Relaxed crystal structures

Hf3Os2Bi (P4/mmm), relaxed in r2SCAN:
{"group": "P4/mmm", "cell": {"a": 3.207, "c": 11.562}, "sites": [["Bi", "1a", 0, 0, 0], ["Hf", "2h", 0.5, 0.5, 0.2163], ["Os", "2g", 0, 0, 0.3557], ["Hf", "1d", 0.5, 0.5, 0.5]]}

Hf3Os2Tl (P4/mmm), relaxed in r2SCAN:
{"group": "P4/mmm", "cell": {"a": 3.181, "c": 11.333}, "sites": [["Tl", "1a", 0, 0, 0], ["Hf", "2h", 0.5, 0.5, 0.2087], ["Os", "2g", 0, 0, 0.3521], ["Hf", "1d", 0.5, 0.5, 0.5]]}

Hf2RuAu (P4/nmm), relaxed in r2SCAN:
{"group": "P4/nmm", "origin": 2, "cell": {"a": 3.327, "c": 13.068}, "sites": [["Au", "2c", 0.25, 0.25, 0.0632], ["Hf", "2c", 0.25, 0.25, 0.8173], ["Ru", "2c", 0.25, 0.25, 0.2993], ["Hf", "2c", 0.25, 0.25, 0.5741]]}

Hf4PbO2 (P63/mmc), relaxed in r2SCAN:
{"group": "P6_3/mmc", "cell": {"a": 3.185, "c": 26.267}, "sites": [["Hf", "4f", "1/3", "2/3", 0.0454], ["Hf", "4f", "1/3", "2/3", 0.6538], ["O", "4e", 0, 0, 0.0976], ["Pb", "2c", "1/3", "2/3", 0.25]]}

Hf3B2Te (P63/mmc), relaxed in r2SCAN:
{"group": "P6_3/mmc", "cell": {"a": 3.54, "c": 18.874}, "sites": [["Hf", "2a", 0, 0, 0], ["Hf", "4f", "1/3", "2/3", 0.1374], ["Te", "2b", 0, 0, 0.25], ["B", "4f", "1/3", "2/3", 0.5756]]}

Hf4B2AsTe (Pmma), relaxed in r2SCAN:
{"group": "Pmma", "cell": {"a": 12.803, "b": 3.578, "c": 6.209}, "sites": [["Hf", "4j", 0.0962, 0.5, 0.1593], ["Hf", "4i", 0.1004, 0, 0.675], ["Te", "2e", 0.25, 0, 0.3323], ["As", "2f", 0.25, 0.5, 0.8346], ["B", "2a", 0, 0, 0], ["B", "2d", 0, 0.5, 0.5]]}

Hf6OsSb2 (P-62m), relaxed in PBEsol:
{"group": "P-62m", "cell": {"a": 7.746, "c": 3.573}, "sites": [["Hf", "3g", 0.2508, 0, 0.5], ["Hf", "3f", 0.604, 0, 0], ["Os", "1a", 0, 0, 0], ["Sb", "2d", "1/3", "2/3", 0.5]]}

Hf6OsTe2 (P-62m), relaxed in PBEsol:
{"group": "P-62m", "cell": {"a": 7.756, "c": 3.539}, "sites": [["Hf", "3g", 0.2517, 0, 0.5], ["Hf", "3f", 0.6011, 0, 0], ["Os", "1a", 0, 0, 0], ["Te", "2d", "1/3", "2/3", 0.5]]}

Hf7Ir2Te2 (Imm2), relaxed in r2SCAN:
{"group": "Imm2", "cell": {"a": 14.521, "b": 3.64, "c": 8.952}, "sites": [["Hf", "2a", 0, 0, 0], ["Hf", "4c", 0.3197, 0, 0.6347], ["Hf", "4c", 0.349, 0, 0.2648], ["Hf", "4c", 0.134, 0, 0.4266], ["Ir", "4c", 0.2354, 0, 0.9407], ["Te", "2b", 0, 0.5, 0.2725], ["Te", "2a", 0, 0, 0.6704]]}

Hf3B2Te (P-3m1), relaxed in r2SCAN:
{"group": "P-3m1", "cell": {"a": 3.538, "c": 9.513}, "sites": [["Hf", "1a", 0, 0, 0], ["B", "2d", "1/3", "2/3", 0.1508], ["Hf", "2d", "1/3", "2/3", 0.7278], ["Te", "1b", 0, 0, 0.5]]}

Hf3BOTe (Pmma), relaxed in r2SCAN:
{"group": "Pmma", "cell": {"a": 18.456, "b": 3.494, "c": 5.965}, "sites": [["Hf", "2a", 0, 0, 0], ["Hf", "2d", 0, 0.5, 0.5], ["B", "4i", 0.071, 0, 0.6721], ["O", "4j", 0.0727, 0.5, 0.1611], ["Hf", "4i", 0.1341, 0, 0.3365], ["Hf", "4j", 0.136, 0.5, 0.8285], ["Te", "2e", 0.25, 0, -0.0008], ["Te", "2f", 0.25, 0.5, 0.4911]]}

Hf4B2Te (P63/mmc), relaxed in r2SCAN:
{"group": "P6_3/mmc", "cell": {"a": 3.507, "c": 24.169}, "sites": [["Hf", "4f", "1/3", "2/3", 0.0578], ["Hf", "4f", "1/3", "2/3", 0.6613], ["B", "4e", 0, 0, 0.1113], ["Te", "2c", "1/3", "2/3", 0.25]]}
